Relaxed structures from a DFT study of Re on W's site in free-standing monolayer 2H-WSe2

They can include metastable forms and reference structures, such as a clean host or a free molecule. Learned potentials proposed many of the starting structures, and made any amorphous part.

A slab (ReSe72W35, charge +2, net moment 1 μB), relaxed in r2SCAN+rVV10:
108
Lattice="19.7951 0 0 -9.8975 17.143 0 0 0 19" pbc="T T F"
Se -0.002 1.89 7.848
Se 3.299 1.903 7.834
Se 6.596 1.902 7.831
Se 9.896 1.907 7.833
Se 13.2 1.906 7.832
Se 16.497 1.903 7.833
Se -1.645 4.761 7.832
Se 1.646 4.759 7.828
Se 4.946 4.762 7.832
Se 8.25 4.762 7.833
Se 11.546 4.759 7.833
Se 14.844 4.763 7.835
Se -3.301 7.615 7.833
Se -0.002 7.619 7.834
Se 3.302 7.617 7.834
Se 6.599 7.617 7.833
Se 9.895 7.621 7.832
Se 13.198 7.62 7.832
Se -4.953 10.479 7.832
Se -1.648 10.477 7.834
Se 1.651 10.473 7.833
Se 4.949 10.479 7.835
Se 8.251 10.478 7.832
Se 11.544 10.475 7.834
Se -6.597 13.337 7.834
Se -3.3 13.331 7.833
Se 0 13.336 7.833
Se 3.303 13.335 7.832
Se 6.599 13.335 7.836
Se 9.896 13.336 7.831
Se -8.263 16.196 7.848
Se -4.951 16.19 7.828
Se -1.648 16.193 7.834
Se 1.652 16.189 7.835
Se 4.951 16.193 7.836
Se 8.263 16.2 7.847
Re 0 0 9.502
W 9.901 0.004 9.5
W 13.198 0.006 9.502
W -1.65 2.855 9.501
W 1.647 2.857 9.5
W 4.951 2.859 9.499
W 8.243 2.857 9.5
W 11.55 2.854 9.5
W 14.849 2.856 9.501
W -3.296 5.709 9.5
W 0.004 5.711 9.5
W 3.293 5.708 9.5
W 6.597 5.711 9.499
W 9.9 5.717 9.5
W 13.192 5.716 9.5
W -4.948 8.574 9.5
W -1.655 8.57 9.5
W 1.651 8.567 9.5
W 4.952 8.573 9.5
W 8.246 8.574 9.5
W 11.547 8.568 9.5
W -3.301 11.425 9.5
W 0.003 11.431 9.5
W 3.297 11.432 9.501
W 6.604 11.427 9.501
W 9.897 11.434 9.501
W 13.192 11.431 9.5
W -8.25 14.287 9.501
W -4.948 14.292 9.5
W -1.652 14.287 9.5
W 1.654 14.282 9.501
W 4.95 14.289 9.502
W 8.25 14.293 9.502
W -6.601 17.137 9.5
W -3.305 17.141 9.5
W 6.606 17.14 9.503
Se -0.001 1.89 11.154
Se 3.3 1.904 11.166
Se 6.596 1.902 11.167
Se 9.895 1.908 11.167
Se 13.199 1.907 11.171
Se 16.497 1.904 11.171
Se -1.645 4.761 11.169
Se 1.647 4.758 11.172
Se 4.946 4.762 11.167
Se 8.249 4.763 11.166
Se 11.546 4.76 11.167
Se 14.844 4.764 11.166
Se -3.301 7.616 11.167
Se -0.002 7.619 11.166
Se 3.302 7.616 11.166
Se 6.599 7.616 11.167
Se 9.895 7.621 11.168
Se 13.198 7.62 11.168
Se -4.952 10.478 11.168
Se -1.648 10.477 11.166
Se 1.65 10.473 11.167
Se 4.949 10.478 11.167
Se 8.251 10.477 11.17
Se 11.545 10.474 11.167
Se -6.596 13.337 11.167
Se -3.3 13.331 11.167
Se -0.001 13.336 11.168
Se 3.302 13.334 11.17
Se 6.599 13.334 11.168
Se 9.896 13.336 11.171
Se -8.261 16.196 11.154
Se -4.951 16.19 11.172
Se -1.649 16.193 11.166
Se 1.651 16.189 11.167
Se 4.95 16.193 11.169
Se 8.264 16.2 11.158

A slab (ReSe72W35, charge +1), relaxed in r2SCAN+rVV10:
108
Lattice="19.7951 0 0 -9.8975 17.143 0 0 0 19" pbc="T T F"
Se 0 1.89 7.848
Se 3.299 1.904 7.832
Se 6.598 1.905 7.832
Se 9.898 1.905 7.833
Se 13.197 1.905 7.835
Se 16.496 1.904 7.835
Se -1.649 4.761 7.833
Se 1.647 4.761 7.833
Se 4.949 4.761 7.832
Se 8.248 4.762 7.833
Se 11.547 4.762 7.834
Se 14.845 4.76 7.834
Se -3.3 7.617 7.834
Se 0 7.619 7.834
Se 3.3 7.617 7.834
Se 6.599 7.619 7.833
Se 9.897 7.619 7.833
Se 13.195 7.618 7.833
Se -4.95 10.476 7.834
Se -1.649 10.475 7.834
Se 1.652 10.476 7.835
Se 4.951 10.477 7.835
Se 8.248 10.476 7.833
Se 11.546 10.476 7.833
Se -6.597 13.334 7.832
Se -3.297 13.333 7.833
Se 0.002 13.334 7.834
Se 3.301 13.334 7.836
Se 6.599 13.336 7.835
Se 9.897 13.334 7.833
Se -8.26 16.197 7.848
Se -4.948 16.188 7.831
Se -1.649 16.192 7.834
Se 1.652 16.192 7.836
Se 4.951 16.19 7.835
Se 8.261 16.199 7.851
Re 0.001 0 9.501
W 6.596 0.001 9.498
W 9.898 0.002 9.5
W 13.201 0.002 9.502
W 16.499 -0.001 9.503
W -1.646 2.854 9.501
W 1.648 2.856 9.499
W 4.948 2.857 9.498
W 8.247 2.857 9.499
W 11.547 2.857 9.5
W 14.847 2.857 9.501
W -0.001 5.712 9.5
W 3.299 5.709 9.499
W 6.598 5.714 9.498
W 9.897 5.714 9.499
W 13.196 5.714 9.5
W 16.495 5.71 9.5
W -1.65 8.57 9.499
W 1.65 8.57 9.5
W 4.951 8.571 9.499
W 8.248 8.571 9.499
W 11.546 8.571 9.499
W 14.844 8.57 9.499
W -3.3 11.428 9.499
W 0.001 11.428 9.5
W 3.302 11.429 9.501
W 6.602 11.431 9.501
W 9.897 11.43 9.5
W 13.193 11.43 9.499
W -8.247 14.287 9.499
W -4.949 14.286 9.499
W -1.649 14.286 9.499
W 1.651 14.287 9.501
W 4.951 14.288 9.502
W 8.249 14.289 9.502
W -6.598 17.14 9.499
Se 0.001 1.89 11.152
Se 3.3 1.904 11.165
Se 6.598 1.905 11.164
Se 9.897 1.906 11.166
Se 13.196 1.906 11.168
Se 16.496 1.905 11.168
Se -1.649 4.762 11.167
Se 1.648 4.761 11.166
Se 4.949 4.761 11.165
Se 8.247 4.762 11.164
Se 11.546 4.762 11.165
Se 14.845 4.762 11.167
Se -3.3 7.618 11.164
Se 0 7.619 11.165
Se 3.3 7.617 11.164
Se 6.599 7.618 11.165
Se 9.897 7.618 11.165
Se 13.195 7.619 11.165
Se -4.95 10.476 11.164
Se -1.65 10.475 11.164
Se 1.651 10.475 11.165
Se 4.951 10.476 11.165
Se 8.249 10.475 11.166
Se 11.546 10.475 11.165
Se -6.596 13.334 11.165
Se -3.298 13.333 11.165
Se 0.001 13.333 11.165
Se 3.3 13.333 11.167
Se 6.599 13.335 11.168
Se 9.899 13.334 11.167
Se -8.258 16.197 11.151
Se -4.948 16.188 11.167
Se -1.65 16.192 11.164
Se 1.65 16.192 11.166
Se 4.951 16.19 11.169
Se 8.263 16.199 11.153

A slab (ReSe72W35, net moment 1 μB), relaxed in r2SCAN+rVV10:
108
Lattice="19.7951 0 0 -9.8975 17.143 0 0 0 19" pbc="T T F"
Se 3.287 1.904 7.837
Se 6.59 1.903 7.839
Se 9.898 1.902 7.835
Se 13.205 1.903 7.838
Se 16.509 1.905 7.837
Se 0.001 1.962 7.8
Se -1.65 4.78 7.837
Se 1.651 4.78 7.837
Se 4.945 4.761 7.835
Se 8.246 4.756 7.836
Se 11.549 4.756 7.836
Se 14.85 4.761 7.834
Se -3.299 7.626 7.835
Se 0 7.631 7.833
Se 3.299 7.625 7.834
Se 6.596 7.612 7.836
Se 9.898 7.61 7.835
Se 13.199 7.613 7.836
Se -4.95 10.476 7.836
Se -1.65 10.482 7.836
Se 1.65 10.482 7.836
Se 4.95 10.475 7.836
Se 8.244 10.461 7.836
Se 11.551 10.462 7.836
Se -6.592 13.327 7.819
Se -3.303 13.337 7.839
Se 0 13.338 7.834
Se 3.303 13.336 7.839
Se 6.592 13.326 7.819
Se 9.897 13.296 7.825
Se -4.967 16.191 7.835
Se -1.655 16.193 7.837
Se 1.655 16.193 7.837
Se 4.968 16.19 7.834
Se -8.303 16.187 7.884
Se 8.303 16.187 7.883
W 3.286 0 9.501
W 9.898 0.001 9.501
W 16.508 0 9.5
Re 0.001 0.16 9.5
W -1.629 2.873 9.5
W 1.63 2.872 9.501
W 4.938 2.858 9.501
W 8.247 2.852 9.501
W 11.549 2.852 9.5
W 14.858 2.859 9.5
W -3.302 5.723 9.501
W 0 5.731 9.501
W 3.303 5.723 9.501
W 6.595 5.708 9.501
W 9.898 5.708 9.501
W 13.2 5.709 9.501
W -4.948 8.571 9.501
W -1.649 8.578 9.501
W 1.65 8.578 9.501
W 4.948 8.571 9.501
W 8.246 8.559 9.5
W 11.549 8.56 9.501
W -6.597 11.433 9.5
W -3.301 11.43 9.5
W 0 11.435 9.501
W 3.302 11.429 9.5
W 6.596 11.432 9.5
W 9.897 11.408 9.5
W 8.251 14.21 9.5
W 11.544 14.209 9.5
W -4.961 14.286 9.5
W -1.65 14.288 9.501
W 1.65 14.288 9.5
W 4.961 14.285 9.5
W -3.312 17.14 9.501
W 3.313 17.14 9.5
Se -8.303 16.187 11.116
Se 8.303 16.187 11.116
Se 3.286 1.904 11.164
Se 6.59 1.903 11.163
Se 9.898 1.902 11.166
Se 13.205 1.902 11.163
Se 16.509 1.904 11.164
Se 0 1.961 11.2
Se -1.651 4.78 11.164
Se 1.651 4.78 11.164
Se 4.945 4.761 11.167
Se 8.246 4.756 11.165
Se 11.549 4.756 11.165
Se 14.85 4.761 11.167
Se -3.299 7.626 11.167
Se 0 7.631 11.168
Se 3.299 7.626 11.167
Se 6.596 7.613 11.166
Se 9.898 7.611 11.166
Se 13.199 7.613 11.165
Se -4.951 10.476 11.165
Se -1.65 10.483 11.165
Se 1.65 10.482 11.165
Se 4.95 10.476 11.165
Se 8.243 10.462 11.164
Se 11.551 10.462 11.164
Se -6.592 13.326 11.182
Se -3.303 13.337 11.162
Se 0 13.338 11.166
Se 3.303 13.336 11.162
Se 6.593 13.326 11.181
Se 9.896 13.297 11.175
Se -4.968 16.19 11.167
Se -1.655 16.193 11.164
Se 1.656 16.193 11.164
Se 4.968 16.19 11.166

A slab (ReSe72W35, net moment 1 μB), relaxed in r2SCAN+rVV10:
108
Lattice="19.7951 0 0 -9.8975 17.143 0 0 0 19" pbc="T T F"
Se 3.293 1.894 7.837
Se 6.595 1.902 7.834
Se 9.891 1.906 7.835
Se 13.181 1.908 7.836
Se 16.464 1.923 7.825
Se 1.64 4.745 7.834
Se -1.653 4.771 7.819
Se 4.943 4.756 7.838
Se 8.242 4.763 7.836
Se 11.54 4.766 7.834
Se 14.836 4.773 7.836
Se -3.301 7.618 7.836
Se 0.001 7.614 7.839
Se 3.298 7.613 7.837
Se 6.596 7.62 7.835
Se 9.893 7.623 7.836
Se 13.192 7.624 7.835
Se -4.943 10.473 7.834
Se -1.644 10.473 7.835
Se 1.654 10.474 7.834
Se 4.953 10.48 7.837
Se 8.25 10.484 7.838
Se 11.548 10.48 7.834
Se -6.583 13.323 7.836
Se -3.288 13.327 7.833
Se 0.006 13.331 7.835
Se 3.304 13.335 7.838
Se 9.904 13.345 7.837
Se 6.608 13.35 7.834
Se -8.198 16.162 7.8
Se -4.932 16.183 7.836
Se -1.644 16.187 7.834
Se 1.649 16.192 7.835
Se 4.939 16.189 7.819
Se -0.031 1.858 7.884
Se 8.271 16.241 7.883
W 9.896 0 9.5
W 16.43 0.041 9.5
W 1.644 2.846 9.5
W 4.944 2.847 9.5
W 8.241 2.857 9.5
W 11.535 2.862 9.5
W 14.828 2.868 9.5
W 18.078 2.893 9.5
W -3.295 5.714 9.5
W -0.007 5.704 9.5
W 3.29 5.704 9.5
W 6.593 5.715 9.5
W 9.892 5.718 9.5
W 13.187 5.722 9.5
W -4.949 8.572 9.5
W -1.65 8.569 9.5
W 1.651 8.57 9.5
W 4.95 8.571 9.5
W 8.244 8.575 9.5
W 11.543 8.577 9.5
W -6.592 11.422 9.5
W -3.294 11.425 9.5
W 0.006 11.425 9.5
W 3.301 11.428 9.5
W 6.603 11.442 9.5
W 9.904 11.438 9.5
W -8.224 14.295 9.5
W -4.934 14.277 9.5
W -1.644 14.283 9.5
W 1.651 14.287 9.5
W 4.954 14.297 9.5
W 8.255 14.297 9.5
Re -9.76 17.062 9.5
W -6.594 17.118 9.5
W -3.29 17.141 9.5
W 3.301 17.139 9.5
Se -0.031 1.858 11.116
Se 8.271 16.241 11.117
Se 3.293 1.894 11.164
Se 6.595 1.902 11.166
Se 9.891 1.906 11.165
Se 13.181 1.908 11.164
Se 16.464 1.923 11.175
Se 1.64 4.745 11.166
Se -1.653 4.771 11.181
Se 4.943 4.756 11.163
Se 8.242 4.763 11.165
Se 11.54 4.766 11.166
Se 14.836 4.773 11.164
Se -3.301 7.618 11.165
Se 0.001 7.614 11.162
Se 3.298 7.613 11.163
Se 6.596 7.621 11.166
Se 9.893 7.623 11.164
Se 13.192 7.624 11.165
Se -4.943 10.473 11.166
Se -1.645 10.473 11.165
Se 1.654 10.474 11.166
Se 4.953 10.48 11.163
Se 8.25 10.484 11.162
Se 11.548 10.48 11.166
Se -6.583 13.323 11.164
Se -3.288 13.327 11.167
Se 0.006 13.331 11.165
Se 3.304 13.335 11.162
Se 9.904 13.345 11.163
Se 6.608 13.351 11.166
Se -8.199 16.162 11.2
Se -4.932 16.183 11.164
Se -1.644 16.187 11.166
Se 1.649 16.192 11.165
Se 4.939 16.189 11.181

A slab (ReSe72W35, charge +1), relaxed in HSE06:
108
Lattice="19.7233 0 0 -9.8616 17.0809 0 0 0 19" pbc="T T F"
Se 3.287 1.897 7.838
Se 6.574 1.898 7.838
Se 9.861 1.899 7.837
Se 13.149 1.899 7.837
Se 16.437 1.898 7.837
Se -1.643 4.744 7.837
Se 1.641 4.745 7.838
Se 4.93 4.744 7.838
Se 8.217 4.745 7.838
Se 11.504 4.745 7.838
Se 14.791 4.744 7.838
Se -3.288 7.59 7.839
Se 0 7.592 7.838
Se 3.288 7.59 7.839
Se 6.575 7.591 7.838
Se 9.861 7.591 7.838
Se 13.147 7.591 7.838
Se -4.932 10.438 7.839
Se -1.643 10.437 7.839
Se 1.645 10.438 7.838
Se 4.933 10.438 7.838
Se 8.219 10.438 7.837
Se 11.504 10.438 7.838
Se -6.572 13.285 7.837
Se -3.285 13.284 7.838
Se 0.002 13.285 7.838
Se 3.289 13.286 7.837
Se 6.575 13.288 7.836
Se 9.862 13.286 7.836
Se -4.93 16.129 7.836
Se -1.644 16.133 7.838
Se 1.645 16.134 7.838
Se 4.933 16.132 7.836
Se 0 1.882 7.853
Se -8.23 16.139 7.853
Se 8.233 16.141 7.853
Re 0.002 0 9.499
W 6.572 0.001 9.5
W 9.862 0.002 9.5
W 13.153 0.002 9.499
W -1.639 2.844 9.5
W 1.64 2.845 9.5
W 4.929 2.846 9.5
W 8.217 2.847 9.5
W 11.505 2.847 9.5
W 14.794 2.846 9.5
W -0.001 5.692 9.501
W 3.286 5.689 9.501
W 6.573 5.693 9.5
W 9.861 5.693 9.5
W 13.148 5.693 9.5
W 16.435 5.689 9.5
W -1.644 8.539 9.501
W 1.644 8.539 9.5
W 4.932 8.54 9.5
W 8.218 8.541 9.5
W 11.504 8.54 9.5
W 14.79 8.539 9.5
W -3.288 11.387 9.5
W 0.001 11.387 9.5
W 3.29 11.388 9.5
W 6.578 11.39 9.5
W 9.861 11.389 9.5
W 13.145 11.388 9.5
W -8.216 14.237 9.5
W -4.93 14.234 9.5
W -1.643 14.234 9.5
W 1.646 14.235 9.499
W 4.933 14.236 9.499
W 8.219 14.239 9.499
W -6.576 17.077 9.5
W 6.579 17.079 9.5
Se 0 1.881 11.147
Se -8.23 16.139 11.146
Se 8.234 16.141 11.146
Se 3.287 1.896 11.163
Se 6.574 1.898 11.163
Se 9.861 1.899 11.162
Se 13.149 1.899 11.162
Se 16.437 1.897 11.163
Se -1.643 4.744 11.163
Se 1.641 4.744 11.164
Se 4.931 4.744 11.163
Se 8.217 4.745 11.163
Se 11.504 4.745 11.162
Se 14.791 4.744 11.163
Se -3.289 7.59 11.162
Se 0 7.592 11.163
Se 3.288 7.59 11.162
Se 6.575 7.591 11.163
Se 9.861 7.591 11.163
Se 13.147 7.591 11.163
Se -4.932 10.438 11.162
Se -1.643 10.438 11.162
Se 1.645 10.438 11.162
Se 4.933 10.439 11.161
Se 8.219 10.438 11.162
Se 11.504 10.438 11.162
Se -6.573 13.286 11.163
Se -3.285 13.284 11.162
Se 0.002 13.285 11.162
Se 3.289 13.286 11.161
Se 6.575 13.288 11.162
Se 9.862 13.286 11.163
Se -4.93 16.129 11.164
Se -1.643 16.133 11.161
Se 1.645 16.134 11.161
Se 4.933 16.132 11.163

A slab (ReSe72W35, net moment 1 μB), relaxed in HSE06:
108
Lattice="19.7233 0 0 -9.8616 17.0809 0 0 0 19" pbc="T T F"
Se 3.273 1.898 7.841
Se 6.565 1.896 7.841
Se 9.862 1.895 7.838
Se 13.158 1.896 7.841
Se 16.45 1.898 7.841
Se 0 1.965 7.801
Se 4.927 4.744 7.837
Se 8.216 4.738 7.839
Se 11.507 4.739 7.839
Se 14.797 4.744 7.837
Se -1.645 4.768 7.839
Se 1.645 4.768 7.84
Se -3.287 7.6 7.838
Se 0 7.607 7.836
Se 3.287 7.6 7.838
Se 6.572 7.584 7.838
Se 9.862 7.582 7.838
Se 13.152 7.584 7.838
Se -4.932 10.438 7.838
Se -1.644 10.447 7.838
Se 1.644 10.447 7.839
Se 4.932 10.438 7.838
Se 8.213 10.422 7.839
Se 11.51 10.422 7.839
Se 9.862 13.243 7.828
Se -6.571 13.277 7.824
Se -3.292 13.289 7.842
Se 0 13.291 7.838
Se 3.292 13.289 7.842
Se 6.571 13.277 7.824
Se -4.951 16.132 7.837
Se -1.65 16.135 7.84
Se 1.65 16.135 7.84
Se 4.952 16.132 7.837
Se -8.28 16.13 7.89
Se 8.28 16.13 7.891
W 3.273 -0.001 9.5
W 9.862 0.001 9.5
W 16.451 -0.001 9.5
Re 0.001 0.175 9.5
W 4.919 2.849 9.5
W 8.216 2.842 9.5
W 11.508 2.842 9.5
W 14.804 2.849 9.5
W -1.623 2.868 9.5
W 1.623 2.868 9.5
W -3.291 5.704 9.5
W 0 5.715 9.5
W 3.291 5.704 9.5
W 6.571 5.687 9.5
W 9.862 5.686 9.5
W 13.153 5.687 9.5
W -4.931 8.541 9.5
W -1.643 8.549 9.5
W 1.644 8.549 9.5
W 4.931 8.541 9.5
W 8.216 8.527 9.5
W 11.507 8.527 9.5
W -6.572 11.388 9.5
W -3.29 11.389 9.5
W 0 11.395 9.5
W 3.29 11.389 9.5
W 6.572 11.388 9.5
W 9.862 11.362 9.5
W -4.944 14.235 9.5
W -1.644 14.237 9.5
W 1.645 14.237 9.5
W 4.944 14.235 9.5
W 8.226 14.156 9.5
W 11.497 14.156 9.5
W -3.302 17.078 9.5
W 3.302 17.078 9.5
Se -8.28 16.13 11.11
Se 8.28 16.13 11.11
Se 3.273 1.898 11.159
Se 6.565 1.896 11.159
Se 9.862 1.895 11.162
Se 13.158 1.896 11.159
Se 16.45 1.898 11.159
Se 0 1.965 11.199
Se 4.927 4.744 11.163
Se 8.216 4.738 11.161
Se 11.507 4.739 11.161
Se 14.797 4.744 11.163
Se -1.645 4.768 11.161
Se 1.645 4.768 11.161
Se -3.287 7.6 11.163
Se 0 7.607 11.164
Se 3.287 7.6 11.163
Se 6.572 7.584 11.162
Se 9.862 7.582 11.162
Se 13.152 7.584 11.162
Se -4.932 10.438 11.162
Se -1.644 10.447 11.162
Se 1.644 10.446 11.162
Se 4.932 10.438 11.162
Se 8.213 10.421 11.161
Se 11.511 10.422 11.161
Se 9.862 13.243 11.172
Se -6.571 13.277 11.177
Se -3.292 13.289 11.158
Se 0 13.291 11.163
Se 3.292 13.289 11.158
Se 6.571 13.277 11.177
Se -4.951 16.132 11.163
Se -1.65 16.135 11.16
Se 1.65 16.135 11.16
Se 4.951 16.132 11.163

A slab (ReSe72W35, charge -1), relaxed in r2SCAN+rVV10:
108
Lattice="19.7951 0 0 -9.8975 17.143 0 0 0 19" pbc="T T F"
Se -8.155 16.137 7.729
Se 3.283 1.877 7.838
Se 6.591 1.896 7.833
Se 9.884 1.904 7.837
Se 13.169 1.91 7.838
Se 16.434 1.94 7.82
Se 1.632 4.726 7.834
Se 4.935 4.745 7.842
Se -1.657 4.774 7.804
Se 8.237 4.763 7.838
Se 11.534 4.769 7.836
Se 14.827 4.784 7.837
Se -3.3 7.617 7.837
Se 0.002 7.607 7.842
Se 3.297 7.607 7.838
Se 6.594 7.621 7.836
Se 9.891 7.629 7.838
Se 13.19 7.631 7.837
Se -4.937 10.472 7.834
Se -1.639 10.469 7.837
Se 1.658 10.471 7.835
Se 4.958 10.484 7.838
Se 8.255 10.496 7.842
Se 11.55 10.487 7.834
Se -6.575 13.321 7.843
Se -3.279 13.322 7.832
Se 0.012 13.327 7.837
Se 3.311 13.337 7.843
Se 6.62 13.366 7.835
Se 9.913 13.362 7.839
Se -4.925 16.176 7.843
Se -1.639 16.181 7.834
Se 1.651 16.192 7.838
Se 4.936 16.19 7.805
Se -0.064 1.821 7.917
Se 8.29 16.288 7.918
W 16.383 0.073 9.5
W 1.632 2.829 9.499
W 4.939 2.831 9.5
W 8.234 2.855 9.501
W 11.525 2.865 9.501
W 14.813 2.877 9.5
W 18.025 2.919 9.499
W -3.289 5.714 9.5
W -0.013 5.691 9.499
W 3.282 5.696 9.499
W 6.587 5.714 9.5
W 9.887 5.72 9.501
W 13.178 5.729 9.501
W -4.947 8.575 9.501
W -1.649 8.567 9.5
W 1.653 8.567 9.5
W 4.949 8.571 9.5
W 8.242 8.581 9.501
W 11.542 8.585 9.501
W -6.585 11.416 9.501
W -3.287 11.423 9.501
W 0.012 11.422 9.501
W 3.304 11.427 9.501
W 9.915 11.449 9.501
W 6.605 11.453 9.5
W -8.204 14.332 9.5
W -4.919 14.268 9.501
W -1.639 14.277 9.501
W 1.654 14.287 9.501
W 4.963 14.308 9.5
W 8.262 14.314 9.5
Re -9.628 16.99 9.5
W -6.616 17.083 9.5
W -3.281 17.137 9.501
W -0.002 17.139 9.501
W 3.306 17.133 9.501
Se -0.064 1.822 11.082
Se 8.291 16.288 11.08
Se 3.282 1.878 11.162
Se 6.591 1.897 11.168
Se 9.884 1.904 11.164
Se 13.169 1.91 11.163
Se 16.435 1.94 11.179
Se 1.632 4.726 11.164
Se 4.935 4.746 11.158
Se -1.656 4.774 11.195
Se 8.236 4.763 11.163
Se 11.534 4.77 11.166
Se 14.828 4.783 11.163
Se -3.3 7.617 11.164
Se 0.002 7.606 11.158
Se 3.297 7.607 11.162
Se 6.594 7.621 11.165
Se 9.89 7.628 11.163
Se 13.19 7.631 11.164
Se -4.937 10.472 11.168
Se -1.639 10.468 11.165
Se 1.658 10.47 11.166
Se 4.958 10.483 11.162
Se 8.255 10.496 11.159
Se 11.55 10.487 11.168
Se -6.576 13.321 11.159
Se -3.279 13.322 11.171
Se 0.012 13.327 11.166
Se 3.312 13.337 11.159
Se 6.62 13.366 11.166
Se 9.912 13.362 11.162
Se -4.926 16.177 11.159
Se -1.64 16.182 11.168
Se 1.652 16.192 11.164
Se 4.936 16.19 11.196
Se -8.155 16.138 11.271

A slab (ReSe72W35, charge -1, net moment 2 μB), relaxed in r2SCAN+rVV10:
108
Lattice="19.7951 0 0 -9.8975 17.143 0 0 0 19" pbc="T T F"
Se 3.298 1.904 7.837
Se 6.596 1.903 7.839
Se 9.898 1.902 7.837
Se 13.197 1.9 7.839
Se 16.498 1.907 7.839
Se -0.002 1.95 7.815
Se -1.649 4.774 7.833
Se 1.651 4.771 7.838
Se 4.947 4.762 7.837
Se 8.248 4.761 7.839
Se 11.548 4.759 7.837
Se 14.846 4.761 7.837
Se -3.3 7.622 7.837
Se 0 7.627 7.836
Se 3.299 7.624 7.835
Se 6.597 7.619 7.837
Se 9.897 7.619 7.836
Se 13.197 7.618 7.837
Se -4.949 10.475 7.836
Se -1.649 10.478 7.837
Se 1.649 10.478 7.834
Se 4.949 10.48 7.838
Se 8.243 10.474 7.838
Se 11.547 10.472 7.837
Se -6.589 13.328 7.828
Se -3.296 13.332 7.837
Se 0 13.333 7.834
Se 3.299 13.333 7.841
Se 6.588 13.335 7.815
Se 9.899 13.323 7.834
Se -8.236 16.169 7.834
Se -4.949 16.189 7.837
Se -1.649 16.188 7.835
Se 1.651 16.189 7.838
Se 4.943 16.177 7.811
Se 8.318 16.23 7.922
W 16.429 0.005 9.5
Re 0.138 0.112 9.5
W -1.655 2.879 9.5
W 1.643 2.866 9.5
W 4.944 2.857 9.5
W 8.248 2.854 9.5
W 11.546 2.854 9.5
W 14.847 2.857 9.5
W -3.296 5.718 9.5
W -0.003 5.725 9.5
W 3.302 5.722 9.5
W 6.595 5.714 9.5
W 9.9 5.714 9.5
W 13.195 5.714 9.5
W -4.95 8.571 9.5
W -1.65 8.575 9.5
W 1.65 8.577 9.5
W 4.947 8.573 9.5
W 8.246 8.569 9.5
W 11.547 8.567 9.5
W -6.594 11.432 9.5
W -3.3 11.427 9.5
W 0.003 11.431 9.5
W 3.295 11.426 9.5
W 6.594 11.444 9.5
W 9.896 11.423 9.5
W 8.232 14.221 9.5
W 11.556 14.245 9.5
W -4.948 14.281 9.5
W -1.647 14.285 9.5
W 1.645 14.284 9.5
W 4.955 14.29 9.5
W -6.599 17.135 9.5
W -3.296 17.138 9.5
W -0.002 17.14 9.5
W 3.311 17.129 9.5
Se 8.318 16.23 11.078
Se 3.298 1.904 11.163
Se 6.596 1.902 11.162
Se 9.898 1.902 11.164
Se 13.197 1.9 11.162
Se 16.498 1.906 11.162
Se -0.002 1.95 11.185
Se -1.649 4.774 11.167
Se 1.651 4.771 11.162
Se 4.947 4.762 11.164
Se 8.248 4.761 11.162
Se 11.548 4.759 11.164
Se 14.846 4.761 11.164
Se -3.3 7.622 11.164
Se 0 7.627 11.165
Se 3.299 7.624 11.165
Se 6.597 7.619 11.164
Se 9.897 7.619 11.165
Se 13.197 7.618 11.164
Se -4.949 10.475 11.164
Se -1.649 10.478 11.164
Se 1.649 10.478 11.167
Se 4.949 10.48 11.162
Se 8.243 10.474 11.162
Se 11.547 10.473 11.163
Se -6.589 13.328 11.172
Se -3.296 13.332 11.163
Se 0 13.333 11.167
Se 3.299 13.333 11.159
Se 6.588 13.336 11.185
Se 9.899 13.323 11.166
Se -8.236 16.169 11.166
Se -4.949 16.189 11.164
Se -1.649 16.188 11.166
Se 1.651 16.189 11.162
Se 4.943 16.177 11.189
